Relaxed structures: Fm-3m Co2FeAl(110) on Fd-3m LaRh2(110)

2 cells of Co2FeAl(110) on 1 of LaRh2(110), with [001] along [1-10]; the film is strained by −4.4% and −4.4% in the plane and +4.9% along its normal. The learned potential PET-MAD placed the film on the substrate, for up to three pairs of terminations. DFT then relaxed up to 6 Å on each side of the interface, with the rest of the substrate held and the rest of the film rigid, and the same atoms of each slab alone.

The interface (12 Al, 24 Co, 12 Fe, 10 La and 20 Rh atoms), relaxed in r2SCAN+rVV10:
78
Lattice="5.3938 0 0 0 7.628 0 0 0 38.4" pbc="T T F"
La 5.385 2.224 6.973
La 2.693 7.329 7.001
Rh 1.357 4.763 7.207
Rh 4.052 4.763 7.203
Rh 2.704 2.838 8.341
Rh 0.003 6.692 8.34
Rh 1.35 0.953 9.642
Rh 4.048 0.952 9.647
La 0.002 3.803 9.813
La 2.697 5.726 9.816
Rh 2.699 2.834 11.046
Rh 0.003 6.696 11.042
La 2.697 0 12.416
La 0 1.907 12.416
Rh 1.348 4.768 12.416
Rh 4.045 4.768 12.416
Rh 2.697 2.861 13.765
Rh 0 6.675 13.765
La 0.002 3.794 15.143
La 2.695 5.741 15.142
Rh 1.348 0.954 15.179
Rh 4.045 0.954 15.174
Rh 2.7 2.985 16.405
Rh 5.39 6.551 16.405
La 5.39 2.066 17.954
La 2.702 7.468 17.954
Rh 1.349 4.767 18.1
Rh 4.045 4.768 18.151
Rh 2.673 2.632 18.951
Rh 0.025 6.902 18.951
Co 2.689 4.745 20.521
Co 0.008 4.787 20.519
Co 0.077 0.94 20.907
Co 2.621 0.965 20.906
Al 4.09 2.84 20.905
Fe 1.3 2.874 20.942
Fe 1.397 6.658 20.942
Al 4.002 6.692 20.905
Al 1.349 4.766 22.79
Fe 4.046 4.766 22.803
Fe 4.046 0.952 22.915
Co 2.705 2.867 22.91
Co 5.384 2.864 22.927
Co 2.707 6.668 22.927
Co 5.387 6.666 22.91
Al 1.349 0.952 22.959
Co 0.007 4.765 24.894
Co 2.69 4.767 24.894
Co 0.002 0.954 24.958
Co 2.696 0.951 24.958
Fe 1.351 2.865 24.953
Al 4.043 2.865 24.963
Fe 1.347 6.667 24.953
Al 4.049 6.668 24.963
Al 1.349 0.952 26.983
Fe 4.046 0.952 26.983
Co 0 2.859 26.983
Co 2.697 2.859 26.983
Al 1.349 4.766 26.983
Fe 4.046 4.766 26.983
Co 0 6.673 26.983
Co 2.697 6.673 26.983
Co 0 0.952 29.076
Co 2.697 0.952 29.076
Fe 1.349 2.859 29.076
Al 4.046 2.859 29.076
Co 0 4.766 29.076
Co 2.697 4.766 29.076
Fe 1.349 6.673 29.076
Al 4.046 6.673 29.076
Al 1.349 0.952 31.168
Fe 4.046 0.952 31.168
Co 0 2.859 31.168
Co 2.697 2.859 31.168
Al 1.349 4.766 31.168
Fe 4.046 4.766 31.168
Co 0 6.673 31.168
Co 2.697 6.673 31.168

The strained slab of Fm-3m Co2FeAl(110) alone (12 Al, 24 Co and 12 Fe atoms), relaxed in r2SCAN+rVV10:
48
Lattice="5.3938 0 0 0 7.628 0 0 0 24" pbc="T T F"
Al 4.041 2.861 6.752
Al 4.041 6.675 6.752
Co 0 0.954 6.942
Co 2.689 0.954 6.942
Co 0 4.768 6.942
Co 2.689 4.768 6.942
Fe 1.345 2.861 6.96
Fe 1.345 6.675 6.96
Fe 4.042 0.954 8.943
Co 2.708 2.861 8.934
Co 5.375 2.861 8.934
Fe 4.042 4.768 8.943
Co 2.708 6.675 8.934
Co 5.375 6.675 8.934
Al 1.345 0.954 8.982
Al 1.345 4.768 8.982
Co 2.692 0.954 10.999
Co 5.391 0.954 10.999
Fe 1.345 2.861 10.998
Al 4.041 2.861 11.006
Co 2.692 4.768 10.999
Co 5.391 4.768 10.999
Fe 1.345 6.675 10.998
Al 4.041 6.675 11.006
Al 1.345 0.954 13.046
Fe 4.042 0.954 13.046
Co 2.693 2.861 13.046
Co 5.39 2.861 13.046
Al 1.345 4.768 13.046
Fe 4.042 4.768 13.046
Co 2.693 6.675 13.046
Co 5.39 6.675 13.046
Co 2.693 0.954 15.139
Co 5.39 0.954 15.139
Fe 1.345 2.861 15.139
Al 4.042 2.861 15.139
Co 2.693 4.768 15.139
Co 5.39 4.768 15.139
Fe 1.345 6.675 15.139
Al 4.042 6.675 15.139
Al 1.345 0.954 17.231
Fe 4.042 0.954 17.231
Co 2.693 2.861 17.231
Co 5.39 2.861 17.231
Al 1.345 4.768 17.231
Fe 4.042 4.768 17.231
Co 2.693 6.675 17.231
Co 5.39 6.675 17.231

The interface (12 Al, 24 Co, 12 Fe, 10 La and 20 Rh atoms), relaxed in r2SCAN+rVV10:
78
Lattice="5.3938 0 0 0 7.628 0 0 0 38.4" pbc="T T F"
Rh 2.703 2.946 6.808
Rh 0.001 6.596 6.809
La 0 3.615 7.509
La 2.692 5.915 7.509
Rh 4.04 0.95 8.056
Rh 1.347 0.953 8.057
Rh 2.697 2.909 9.324
Rh 0.002 6.624 9.322
La 5.388 1.972 10.594
Rh 1.345 4.764 10.599
Rh 4.045 4.767 10.598
La 2.694 7.561 10.592
Rh 2.697 2.861 12.002
Rh 0 6.675 12.002
Rh 1.348 0.953 13.35
Rh 4.045 0.953 13.35
La 0 3.814 13.35
La 2.697 5.721 13.35
Rh 2.698 2.862 14.738
Rh 0.001 6.687 14.733
La 2.699 0.044 15.913
La 0.001 1.885 15.964
Rh 1.347 4.776 16.079
Rh 4.05 4.776 16.079
Rh 2.699 2.768 17.398
Rh 0.002 6.803 17.403
La 0.003 3.639 18.605
La 2.7 5.988 18.575
Rh 1.358 0.973 18.906
Rh 4.04 0.974 18.906
Al 2.699 0.692 21.047
Fe 0.002 0.774 21.111
Co 1.382 2.659 21.175
Co 4.016 2.659 21.175
Co 1.281 6.438 21.171
Co 4.117 6.438 21.172
Al 2.699 4.574 21.305
Fe 0.002 4.535 21.379
Co 1.362 0.741 23.179
Co 4.036 0.741 23.179
Al 0.002 2.632 23.223
Fe 2.699 2.641 23.23
Fe 2.699 6.474 23.207
Co 1.357 4.554 23.304
Co 4.041 4.554 23.304
Al 0.002 6.477 23.255
Fe 0.002 0.743 25.262
Al 2.699 0.743 25.262
Co 1.345 2.645 25.279
Co 4.053 2.646 25.279
Fe 0.002 4.556 25.309
Al 2.699 4.556 25.319
Co 1.351 6.467 25.277
Co 4.047 6.467 25.277
Co 1.351 0.746 27.325
Co 4.048 0.746 27.325
Al 0.002 2.653 27.325
Fe 2.699 2.653 27.325
Co 1.351 4.56 27.325
Co 4.048 4.56 27.325
Al 0.002 6.467 27.325
Fe 2.699 6.467 27.325
Fe 0.002 0.746 29.417
Al 2.699 0.746 29.417
Co 1.351 2.653 29.417
Co 4.048 2.653 29.417
Fe 0.002 4.56 29.417
Al 2.699 4.56 29.417
Co 1.351 6.467 29.417
Co 4.048 6.467 29.417
Co 1.351 0.746 31.51
Co 4.048 0.746 31.51
Al 0.002 2.653 31.51
Fe 2.699 2.653 31.51
Co 1.351 4.56 31.51
Co 4.048 4.56 31.51
Al 0.002 6.467 31.51
Fe 2.699 6.467 31.51
